Relaxed structures: Ta3V on amorphous HfO2

The learned potential PET-MAD made the oxide and the electrode by melting and quenching. DFT then relaxed the atoms toward forces of 0.1 eV/Å.

A periodic stack of oxide and electrode (Hf42O84Ta53V18), relaxed in r2SCAN:
197
Lattice="10.5 0 0 0 10.5 0 0 0 25.9013" pbc="T T T"
Hf 4.769 10.246 0.175
Hf 1.465 1.513 0.294
O 8.068 5.405 0.549
Hf 2.516 4.616 0.665
Hf 0.154 8.685 0.659
Hf 7.994 1.269 0.812
O 9.988 2.202 0.835
O 6.099 2.326 0.952
O 0.431 4.861 1.324
O 1.298 10.27 1.258
O 9.122 10.01 1.527
O 6.465 10.426 1.538
O 1.673 7.785 1.636
O 7.16 7.566 1.739
O 4.118 9.418 1.873
O 1.896 2.652 1.963
O 5.877 4.763 1.984
O 9.867 7.446 2.285
O 2.756 5.488 2.377
O 8.055 2.722 2.643
Hf 7.572 5.683 2.567
Hf 10.279 3.209 2.674
O 4.258 1.47 2.894
Hf 2.418 9.284 2.912
Hf 5.736 2.951 2.958
Hf 1.003 6.206 3.015
Hf 8.464 8.74 2.965
O 9.379 4.948 3.306
Hf 5.499 10.346 3.353
O 1.809 0.43 3.978
Hf 2.632 2.34 3.965
O 9.919 1.845 4.126
O 1.214 3.854 4.051
O 7.785 6.953 4.09
O 1.843 7.797 4.174
O 7.154 9.566 4.236
O 6.373 1.517 4.272
O 4.32 3.508 4.386
O 4.128 9.236 4.356
O 6.982 4.316 4.478
O 9.878 9.388 4.658
Hf 8.083 2.448 4.848
O 0.408 5.952 5.153
Hf 8.78 5.652 5.301
Hf 0.232 0.608 5.608
Hf 0.706 7.981 5.94
O 1.786 2.144 5.951
O 9.327 3.715 5.964
Hf 4.301 8.062 5.969
O 8.521 0.893 6.101
Hf 5.13 4.343 6.098
O 9.18 7.472 6.096
O 5.34 6.321 6.221
Hf 8.149 9.266 6.196
Hf 0.973 4.196 6.326
O 3.021 4.604 6.397
O 6.168 8.737 6.542
O 1.513 9.835 6.661
O 6.693 3.207 6.948
O 2.577 7.539 6.879
V 6.47 7.077 7.824
Ta 8.375 4.176 7.917
Ta 2.826 1.539 7.982
Ta 9.325 6.845 8.047
Ta 5.601 10.084 8.053
Ta 8.252 1.026 8.235
Ta 2.918 9.279 8.307
Ta 3.075 4.309 8.395
Ta 0.075 9.804 8.395
Ta 5.593 2.492 8.732
Ta 1.709 6.88 8.729
Ta 0.236 2.199 9.063
Ta 8.013 8.854 9.333
V 4.401 6.436 9.395
Ta 0.089 4.791 9.659
V 5.534 8.425 10.118
Ta 7.568 6.058 10.158
Ta 4.218 0.323 10.424
Ta 8.255 3.082 10.442
Ta 1.579 0.362 10.513
V 5.24 4.436 10.485
Ta 10.35 7.745 10.62
Ta 2.944 2.907 10.651
Ta 6.863 0.387 10.77
Ta 9.458 0.196 10.994
Ta 2.209 5.679 11.351
Ta 2.823 8.566 11.62
V 5.557 2.37 11.73
V 0.621 2.704 11.924
Ta 5.176 6.64 11.945
V 7.825 7.948 12.01
Ta 9.558 5.399 12.221
Ta 7.01 4.609 12.826
Ta 3.059 1.121 12.947
Ta 8.827 2.112 12.905
Ta 5.234 9.559 12.949
Ta 3.951 3.96 13.167
Ta 0.595 7.706 13.275
Ta 0.41 0.127 13.443
Ta 8.056 9.703 13.706
Ta 3.419 6.741 13.868
Ta 6.393 1.912 14.03
Ta 1.097 4.795 13.953
V 6.482 7.472 14.252
Ta 2.624 9.402 14.878
V 1.008 2.406 14.959
Ta 9.082 6.348 14.975
Ta 8.853 3.613 15.106
Ta 6.078 5.054 15.396
V 8.754 0.766 15.62
Ta 3.898 1.976 15.567
Ta 10.139 8.991 15.719
Ta 5.878 10.154 15.687
Ta 1.523 6.914 15.871
Ta 3.26 4.723 15.978
Ta 4.394 7.692 16.306
V 1.173 0.617 16.518
Ta 6.725 2.332 16.647
V 0.401 4.647 16.578
Ta 7.458 8.026 16.699
Ta 3.72 0.064 17.444
V 1.961 2.838 17.411
Ta 8.12 4.971 17.492
Ta 9.677 2.199 17.684
V 10.05 6.994 17.689
V 7.492 0.262 17.892
Ta 1.724 8.749 17.914
V 5.394 5.99 17.994
Ta 4.578 3.429 18.188
V 9.674 9.841 18.25
V 2.816 5.838 18.275
O 6.381 4.533 18.784
O 2.806 2.78 19.168
O 8.984 3.729 19.171
Hf 0.4 4.483 19.429
O 3.651 0.278 19.507
O 10.06 6.32 19.52
O 9.82 0.891 19.637
Hf 1.432 1.092 19.609
O 5.132 7.078 19.641
Hf 7.079 7.889 19.614
Hf 7.207 2.907 19.661
O 7.077 0.807 19.791
O 2.369 8.133 20.035
O 2.219 5.308 20.113
O 8.956 8.833 20.11
O 5.119 2.74 20.152
Hf 0.357 7.906 20.431
O 0.813 2.92 20.759
O 7.496 6.416 20.843
Hf 4.953 0.774 20.886
O 5.921 9.242 20.868
Hf 3.443 3.882 20.994
Hf 8.543 0.046 21.14
Hf 4.118 7.961 21.102
O 1.607 0.63 21.652
O 7.463 3.638 21.758
O 4.727 5.156 21.813
O 0.157 6.572 22.13
O 6.801 0.845 22.233
O 3.892 2.105 22.23
O 0.205 9.087 22.161
O 3.962 9.815 22.211
Hf 6.697 5.454 22.273
O 9.418 1.326 22.369
Hf 0.741 2.281 22.642
O 2.137 4.009 22.732
O 8.102 9.083 22.74
O 2.786 7.402 22.797
O 5.396 7.561 22.802
Hf 6.199 9.55 23.144
Hf 1.933 9.707 23.159
Hf 1.541 5.798 23.362
Hf 7.924 2.324 23.471
Hf 9.589 7.792 23.485
O 9.771 3.397 23.618
O 7.861 6.41 23.724
O 6.007 3.319 23.954
O 1.402 0.922 24.168
Hf 4.279 2.317 24.189
O 5.301 0.623 24.268
Hf 4.167 7.343 24.445
O 10.468 5.955 24.608
O 0.745 8.633 24.564
O 7.932 0.759 24.832
O 3.419 9.128 24.891
O 2.72 6.038 25.073
O 5.937 8.696 25.085
O 1.332 3.443 25.272
O 5.577 6.049 25.252
O 8.037 3.215 25.405
O 8.961 8.178 25.413
Hf 9.839 4.257 25.481
Hf 7.278 7.198 25.646
O 4.144 3.774 25.716
O 3.453 1.276 25.85
Hf 6.222 4.142 25.89

A periodic stack of oxide and electrode (Hf42O84Ta53V18), relaxed in r2SCAN:
197
Lattice="10.5 0 0 0 10.5 0 0 0 26.2266" pbc="T T T"
Hf 2.651 7.526 0.041
O 9.669 0.232 0.056
O 4.127 3.551 0.119
O 6.837 0.761 0.159
Hf 3.005 1.819 0.262
O 9.976 5.614 0.641
Hf 6.305 2.872 0.707
O 8.359 3.524 0.69
O 4.18 6.294 0.679
O 1.231 8.527 1.106
Hf 5.35 10.213 1.092
O 1.873 5.954 1.249
O 3.861 8.812 1.243
O 6.801 8.754 1.248
Hf 6.053 6.624 1.279
Hf 10.332 3.7 1.4
O 9.345 8.332 1.436
O 1.918 3.171 1.643
O 2.201 0.505 1.667
O 4.762 1.687 1.654
Hf 10.471 10.107 1.751
Hf 3.421 4.723 1.894
O 5.576 4.658 2.195
O 7.824 6.15 2.207
Hf 0.242 6.873 2.186
O 10.249 1.835 2.435
O 6.953 2.358 2.715
O 8.669 10.233 2.837
Hf 7.871 8.27 3.031
Hf 3.015 9.354 3.066
O 5.17 10.178 3.097
O 0.209 4.953 3.159
O 5.794 7.492 3.204
Hf 1.829 1.78 3.365
O 1.849 7.653 3.405
O 3.515 2.963 3.57
Hf 7.115 4.573 3.615
O 0.984 10.155 3.631
O 3.285 5.454 3.718
Hf 8.524 1.512 3.846
Hf 5.192 1.657 3.843
O 9.651 7.72 4.048
O 3.246 0.577 4.306
O 8.774 3.526 4.296
O 5.735 3.674 4.691
O 7.215 6.11 4.825
O 0.948 2.47 4.93
O 3.699 8.579 4.944
O 6.853 1.1 4.996
O 7.377 8.804 4.956
Hf 0.107 4.218 5.099
Hf 2.571 6.826 5.109
Hf 5.603 7.83 5.247
Hf 3.864 4.092 5.332
O 9.329 0.529 5.429
Hf 0.128 9.412 5.37
O 4.503 6.109 5.8
O 1.92 4.993 5.869
O 4.248 2.1 6.11
Hf 8.5 7.031 6.069
O 1.056 7.713 6.076
O 9.703 5.466 6.319
Hf 3.553 0.202 6.531
Hf 7.604 10.381 6.53
O 5.485 9.784 6.64
O 1.54 10.144 6.616
O 9.137 8.874 6.756
O 6.615 7.27 6.987
Ta 4.878 5.611 7.816
V 2.249 4.96 7.95
Ta 1.694 8.336 8.013
Ta 4.225 2.901 8.064
Ta 9.726 5.43 8.402
V 0.421 0.223 8.568
V 9.617 2.51 8.626
V 9.784 8.162 8.603
Ta 7.394 6.947 8.843
Ta 5.495 9.814 8.828
V 1.448 2.662 8.881
Ta 3.156 0.738 9.4
Ta 3.976 7.482 9.54
Ta 7.867 0.555 9.557
V 8.117 3.455 9.553
Ta 1.244 6.495 10.143
Ta 3.273 4.418 10.329
Ta 6.016 5.107 10.41
Ta 5.538 1.948 10.58
Ta 1.622 9.284 10.811
Ta 10.347 1.153 11.006
Ta 0.23 3.948 10.965
Ta 9.326 8.915 10.953
Ta 8.788 6.019 11.168
Ta 6.485 8.033 11.165
Ta 4.285 9.784 11.686
Ta 2.65 2.05 11.851
Ta 3.923 6.66 12.084
Ta 7.765 3.056 12.165
Ta 7.406 0.063 12.349
Ta 4.767 3.831 12.627
Ta 0.544 7.285 12.737
Ta 6.717 5.852 13.087
V 0.419 2.428 13.279
Ta 1.897 4.835 13.335
V 10.129 10.049 13.315
V 2.146 10.374 13.323
Ta 5.327 1.213 13.54
Ta 8.5 8.059 13.657
Ta 9.311 4.778 13.824
Ta 5.531 8.474 13.881
Ta 2.83 7.569 14.459
Ta 3.146 2.601 14.629
Ta 8.813 1.88 14.795
Ta 4.655 5.562 14.83
Ta 6.636 3.605 14.897
V 0.917 8.919 15.22
V 0.962 0.938 15.311
V 0.627 3.528 15.527
Ta 0.305 6.291 15.579
Ta 3.632 10.219 15.633
Ta 6.714 10.279 15.551
Ta 7.526 6.726 15.787
Ta 9.317 9.886 16.199
V 2.752 4.944 16.431
V 5.022 7.837 16.406
Ta 5.215 2.13 16.723
Ta 8.66 4.166 16.849
Ta 2.464 7.602 17.17
V 10.167 1.905 17.307
Ta 2.491 2.24 17.281
Ta 5.899 5.022 17.356
V 7.65 1.28 17.608
Ta 1.364 10.187 17.797
Ta 10.205 7.81 17.865
Ta 0.618 4.635 18.046
Ta 7.479 8.533 18.037
Ta 5.175 10.079 17.994
V 3.277 4.356 18.787
Ta 9.317 10.407 19.145
O 5.018 4.945 19.183
O 2.466 0.765 19.29
O 10.492 6.311 19.274
V 8.677 2.83 19.367
Hf 8.417 5.929 19.579
O 7.081 7.567 19.748
Hf 1.004 2.147 19.895
O 4.966 9.868 20.038
O 1.847 4.125 20.123
Hf 5.968 3.74 20.523
O 9.744 1.51 20.593
O 4.224 2.597 20.586
Hf 3.713 0.62 20.934
O 7.143 5.296 21.103
Hf 0.93 5.915 21.07
Hf 6.609 9.032 21.061
O 8.807 9.729 21.206
O 7.637 2.849 21.352
O 9.457 6.322 21.637
O 2.936 5.866 21.74
O 2.045 1.807 21.815
O 2.823 9.487 21.914
Hf 2.995 3.699 21.986
Hf 8.425 1.128 22.113
O 6.528 0.352 22.19
O 1.054 7.608 22.249
O 5.137 8.101 22.281
O 4.998 4.044 22.44
Hf 8.604 4.554 22.406
O 0.866 4.426 22.486
O 7.683 7.974 22.518
Hf 9.713 8.442 22.644
Hf 3.173 7.564 22.827
O 4.16 0.923 23.071
O 9.318 2.646 23.286
O 0.237 10.469 23.275
Hf 2.385 0.035 23.595
O 7.095 5.301 23.773
Hf 6.35 7.318 23.807
O 2.933 3.852 24.04
O 8.21 0.46 24.148
Hf 5.905 0.686 24.206
O 9.573 5.232 24.174
O 4.544 6.432 24.159
Hf 4.984 4.402 24.438
Hf 1.037 4.73 24.449
O 2.823 8.81 24.529
O 9.361 8.376 24.559
Hf 10.111 1.375 24.659
O 1.911 6.445 24.689
O 6.077 2.635 24.773
O 6.27 9.196 24.783
O 1.669 1.226 25.089
O 4.266 0.505 25.63
O 0.302 3.225 25.696
Hf 8.299 5.321 25.705
O 7.332 7.117 25.761
Hf 8.13 9.301 25.799
O 6.32 4.85 26.11

A periodic stack of oxide and electrode (Hf42O84Ta53V18), relaxed in r2SCAN:
197
Lattice="10.5 0 0 0 10.5 0 0 0 25.9631" pbc="T T T"
O 4.389 9.267 0.081
O 5.321 3.799 0.21
O 7.683 5.511 0.408
Hf 1.128 0.226 0.534
O 9.373 0.231 0.47
Hf 4.162 5.569 0.572
O 7.045 9.007 0.56
Hf 7.753 3.599 0.724
O 2.768 7.133 0.756
O 9.24 7.698 0.797
Hf 0.671 7.076 1.109
O 5.34 1.263 1.187
Hf 3.67 2.631 1.161
O 9.641 3.098 1.52
O 5.28 6.988 1.516
Hf 7.311 7.22 1.502
O 1.638 2.883 1.576
O 2.416 9.747 1.993
Hf 4.056 8.621 2.092
Hf 9.113 1.146 2.323
O 3.735 4.554 2.257
O 0.507 0.55 2.479
O 7.41 2.592 2.511
O 0.561 5.506 2.483
O 0.479 7.96 2.982
O 3.991 2.202 3.092
O 5.028 9.96 3.145
O 7.697 0.107 3.184
Hf 5.857 1.373 3.214
O 7.337 5.354 3.244
Hf 0.561 3.561 3.259
O 7.127 7.934 3.285
Hf 1.359 9.607 3.801
O 3.334 8.272 4.04
O 9.574 2.26 4.063
Hf 3.817 4.042 4.198
Hf 7.93 3.802 4.367
Hf 0.213 6.489 4.418
O 1.982 2.966 4.508
O 5.815 3.193 4.523
O 9.801 4.68 4.548
Hf 8.13 9.135 4.597
O 10.001 10.107 4.631
O 2.087 5.524 4.708
O 4.723 5.907 4.697
O 2.621 0.205 4.949
Hf 6.657 6.53 4.882
O 8.914 7.307 4.977
O 5.898 0.712 5.137
Hf 4.482 9.77 5.218
O 6.266 8.51 5.496
O 1.248 7.999 5.604
Hf 3.159 6.848 5.757
Hf 9.399 1.105 5.992
O 7.279 4.944 6.019
O 7.861 2.46 6.072
O 3.888 3.287 6.237
Hf 2.498 1.745 6.273
O 8.052 10.153 6.345
Hf 5.697 2.207 6.573
O 0.598 1.786 6.718
O 4.022 8.516 6.716
O 4.222 0.707 6.948
Ta 6.085 8.338 7.623
Ta 0.766 8.464 7.604
Ta 8.139 3.683 7.806
Ta 6.298 5.664 7.922
Ta 3.732 4.448 7.97
V 8.632 9.506 8.012
Ta 0.637 0.553 8.434
V 3.837 7.65 8.523
Ta 9.139 6.5 8.607
Ta 3.502 0.369 8.954
Ta 1.55 6.126 8.951
Ta 5.787 2.98 9.416
Ta 10.472 3.977 9.378
Ta 8.907 1.744 9.752
V 7.132 7.507 9.84
Ta 6.817 0.086 9.975
Ta 2.72 3.032 10.083
Ta 9.797 8.947 10.104
Ta 4.354 5.874 10.237
Ta 2.102 8.493 10.322
Ta 7.782 4.621 10.441
Ta 5.018 8.768 10.845
Ta 1.159 0.775 11.172
V 9.584 6.302 11.308
Ta 4.525 1.375 11.424
Ta 1.777 5.22 11.792
V 7.16 2.424 11.871
V 7.785 8.732 11.881
V 9.014 0.443 11.993
Ta 10.162 3.148 12.063
Ta 6.442 6.479 12.119
Ta 4.773 4.154 12.255
Ta 3.07 9.82 12.628
Ta 0.286 8.488 12.714
Ta 3.585 6.999 12.815
V 6.368 0.326 12.885
Ta 2.513 2.519 13.078
Ta 8.099 4.489 13.405
V 8.475 7.09 13.788
V 0.324 5.945 13.886
Ta 5.54 8.614 13.964
Ta 0.699 0.533 14.081
Ta 8.398 1.962 14.242
Ta 8.463 9.727 14.278
Ta 5.242 2.692 14.544
Ta 3.021 4.905 14.593
V 3.839 0.455 14.678
V 0.219 3.491 14.713
Ta 6.054 5.543 14.79
V 2.463 8.499 14.828
Ta 10.363 8.206 15.616
V 8.902 5.585 15.75
Ta 2.392 2.389 15.928
Ta 6.635 0.37 15.977
Ta 7.342 7.938 16.101
V 9.706 0.829 16.255
Ta 4.527 6.915 16.363
Ta 7.176 3.231 16.498
Ta 0.984 5.025 16.634
Ta 4.246 9.496 16.737
Ta 1.591 10.345 16.988
Ta 4.218 4.37 17.236
Ta 2.036 7.495 17.339
Ta 4.681 1.717 17.403
Ta 6.955 5.757 17.658
V 8.553 9.553 17.697
V 9.588 6.917 17.838
Ta 0.578 2.466 18.006
V 8.218 1.436 18.227
Ta 9.222 4.346 18.427
Ta 6.037 8.272 18.531
O 1.2 0.393 18.989
O 9.396 8.366 19.245
O 3.756 4.649 19.26
O 4.277 1.703 19.431
Hf 1.839 5.152 19.423
O 2.034 7.166 19.354
Hf 0.911 8.88 19.734
O 1.332 2.954 19.916
O 7.831 1.432 20.124
Hf 5.359 5.587 20.128
Hf 2.496 1.217 20.329
O 5.07 7.737 20.307
O 9.273 4.274 20.489
Hf 8.317 9.888 20.505
O 6.188 3.727 20.571
Hf 5.872 1.688 20.721
Hf 8.953 6.679 20.812
O 2.571 9.602 20.805
O 6.178 10.149 20.902
O 10.3 9.95 21.232
O 0.274 7.467 21.323
O 1.768 4.977 21.513
O 7.015 5.911 21.511
Hf 4.471 9.275 21.474
O 7.983 8.235 21.578
O 4.074 0.906 21.834
Hf 0.408 3.457 21.881
Hf 7.74 3.934 21.922
O 1.635 1.797 22.146
O 4.415 5.703 22.079
O 6.62 2.282 22.586
O 9.243 2.494 22.622
O 9.266 5.292 22.665
Hf 0.537 8.774 22.875
Hf 5.953 6.658 23.167
O 4.793 8.427 23.236
Hf 2.781 5.207 23.277
O 3.805 3.296 23.516
O 2.026 7.109 23.551
O 2.389 9.814 23.626
Hf 2.949 1.321 23.657
O 1.122 3.966 23.724
O 6.791 4.688 23.747
O 9.932 10.169 23.884
O 9.851 7.623 24.027
Hf 5.654 2.996 24.195
O 4.889 1.072 24.323
Hf 9.014 1.466 24.34
O 7.508 10.396 24.335
O 7.416 7.291 24.436
Hf 8.931 5.818 24.557
O 4.381 6.314 24.616
Hf 3.156 8.237 24.765
O 0.441 1.736 25.1
O 9.117 3.679 25.082
Hf 8.72 8.966 25.125
O 7.216 2.078 25.431
Hf 5.961 0.049 25.689
O 2.692 4.389 25.725
O 0.141 5.653 25.744
O 2.784 1.28 25.799
Hf 0.714 3.664 25.788
O 1.165 8.853 25.798

A periodic stack of oxide and electrode (Hf42O84Ta53V18), relaxed in r2SCAN:
197
Lattice="10.5 0 0 0 10.5 0 0 0 25.646" pbc="T T T"
Hf 5.495 1.815 0.103
Hf 8.79 9.522 0.144
Hf 0.556 2.03 0.303
Hf 5.628 7.192 0.289
O 1.04 5.666 0.625
O 2.327 8.102 0.675
O 1.788 0.482 0.816
O 7.014 8.773 0.769
O 10.048 8.089 0.918
O 4.374 0.107 1.235
O 1.903 3.383 1.266
O 6.773 5.786 1.254
O 6.842 0.977 1.429
O 4.625 2.869 1.522
O 9.105 5.037 1.643
O 3.395 5.536 1.736
O 10.047 2.555 1.912
O 4.811 7.959 1.974
O 9.362 10.182 2.04
Hf 0.516 4.618 2.3
Hf 5.9 9.778 2.392
Hf 2.879 7.303 2.587
Hf 2.8 0.21 2.715
Hf 8.432 1.471 2.723
Hf 10.209 8.485 2.931
Hf 3.911 3.927 2.979
Hf 7.607 5.358 3.112
O 0.939 6.637 3.079
O 1.722 9.099 3.155
O 7.809 3.341 3.404
O 8.588 7.265 3.368
O 5.466 5.069 3.588
O 7.19 0.043 3.781
O 2.169 1.594 3.797
O 1.98 4.176 3.786
O 4.384 10.022 3.858
O 9.883 4.932 4.143
O 9.333 1.47 4.532
O 3.19 6.57 4.46
O 4.28 2.841 4.726
O 5.682 7.779 4.793
O 9.712 9.319 4.803
Hf 9.094 3.355 5.221
Hf 1.338 5.618 5.191
O 7.467 5.629 5.204
Hf 5.028 5.991 5.409
Hf 8.769 7.298 5.46
Hf 2.323 2.558 5.592
Hf 8.067 0.185 5.741
O 0.298 7.302 5.83
O 0.56 3.591 5.903
Hf 4.72 9.135 5.861
O 7.434 2.284 6.046
O 2.974 4.71 6.203
O 2.725 9.044 6.197
O 1.273 0.928 6.289
Hf 5.422 2.328 6.32
O 7.756 8.739 6.325
Hf 0.76 9.463 6.301
O 5.976 0.186 6.419
O 5.704 4.402 6.679
O 4.34 7.258 6.98
O 3.63 1.608 7.058
Ta 7.584 5.346 7.303
V 8.071 2.849 7.89
Ta 0.077 3.875 7.924
Ta 2.54 5.395 8.046
V 2.754 8.099 7.999
Ta 0.076 6.737 8.08
Ta 1.81 1.101 8.323
Ta 8.198 8.315 8.313
Ta 9.292 0.708 8.394
Ta 5.499 7.249 8.678
Ta 6.456 10.351 8.664
Ta 5.555 4.215 8.896
Ta 4.54 1.623 9.132
Ta 0.649 9.396 9.34
Ta 8.54 5.05 9.713
Ta 2.401 3.398 9.774
Ta 3.834 9.283 10.021
Ta 10.228 2.206 10.335
V 1.609 7.269 10.334
Ta 7.292 2.357 10.508
Ta 3.914 5.986 10.462
V 0.573 5.074 10.569
V 6.942 8.217 10.789
Ta 8.585 10.183 10.819
Ta 9.57 7.417 11.103
Ta 2.527 1.029 11.179
V 6.444 5.298 11.277
Ta 4.657 3.239 11.488
Ta 5.564 0.509 11.809
V 5.306 7.833 11.959
Ta 0.752 9.766 12.185
Ta 8.976 4.296 12.265
V 2.554 4.895 12.335
Ta 0.953 2.874 12.614
Ta 2.856 7.623 12.717
V 7.584 6.571 13.093
Ta 8.872 1.276 13.157
Ta 7.154 9.446 13.28
Ta 0.613 6.052 13.423
Ta 6.679 2.939 13.479
Ta 4.847 5.256 13.453
V 3.76 2.034 13.681
Ta 3.493 10.094 13.657
Ta 9.643 8.743 13.966
Ta 5.126 7.878 14.535
Ta 0.838 0.983 14.703
Ta 9.717 3.494 14.837
V 9.174 6.204 14.922
Ta 2.077 3.717 15.003
Ta 5.73 0.524 15.171
Ta 6.974 5.124 15.417
Ta 2.995 6.325 15.354
Ta 1.504 8.743 15.376
Ta 4.892 3.403 15.811
Ta 7.528 8.11 15.766
V 9.193 0.099 16.03
Ta 7.61 2.308 16.213
Ta 3.038 1.285 16.305
Ta 0.566 5.609 16.577
Ta 4.017 9.171 16.87
V 9.943 8.091 17.002
Ta 0.396 2.563 17.174
Ta 5.197 6.563 17.155
V 8.144 6.297 17.537
Ta 3.087 4.628 17.563
Ta 7.07 10.025 17.683
V 5.414 1.448 17.781
V 8.95 4.12 17.886
V 2.138 7.293 17.967
Hf 1.183 10.107 18.006
O 1.983 1.562 18.235
Ta 6.323 4.072 18.172
V 8.201 1.795 18.684
O 0.361 8.412 18.722
O 2.99 9.176 18.82
O 10.068 2.868 19.3
O 4.365 1.117 19.547
O 3.071 4.03 19.543
O 8.677 5.677 19.463
O 6.861 9.12 19.607
Hf 4.766 9.524 19.774
O 9.373 0.199 19.864
Hf 6.957 7.084 19.912
O 2.018 6.623 20.037
Hf 2.663 2.182 20.089
Hf 10.474 6.947 20.066
O 6.133 4.176 20.187
Hf 3.789 5.846 20.243
O 5.022 7.472 20.341
O 7.934 2.173 20.585
Hf 5.883 2.157 20.668
O 1.425 0.601 20.791
Hf 8.135 4.274 20.931
Hf 10.133 1.722 20.985
O 8.652 7.893 20.955
Hf 8.088 9.887 21.142
O 6.184 0.242 21.454
O 0.558 8.296 21.48
O 4.037 2.279 21.673
O 9.872 5.652 21.798
O 7.109 5.888 21.801
O 1.437 2.963 21.853
O 3.868 9.537 21.873
O 4.228 5.223 22.106
Hf 1.862 9.537 22.116
O 9.354 3.194 22.311
O 9.045 0.637 22.476
O 6.729 3.226 22.622
O 7.116 8.707 22.832
Hf 8.459 7.08 22.942
Hf 0.293 4.413 23.245
Hf 5.536 9.885 23.246
Hf 2.945 2.17 23.305
Hf 5.556 4.806 23.384
O 1.849 0.494 23.64
Hf 8.26 2.046 23.805
O 1.738 5.707 23.916
O 1.856 8.548 23.923
O 9.475 8.43 24.179
O 6.785 0.679 24.297
O 4.231 0.782 24.333
O 9.59 5.888 24.329
O 7.021 6.211 24.341
O 4.263 3.36 24.391
O 1.605 3.177 24.473
O 4.731 8.691 24.693
O 9.607 3.419 24.788
O 4.507 5.81 24.959
Hf 0.701 7.281 25.036
O 9.426 0.89 25.215
Hf 2.924 9.73 25.196
O 7.012 3.253 25.255
Hf 2.773 4.757 25.492
Hf 8.185 4.904 25.573
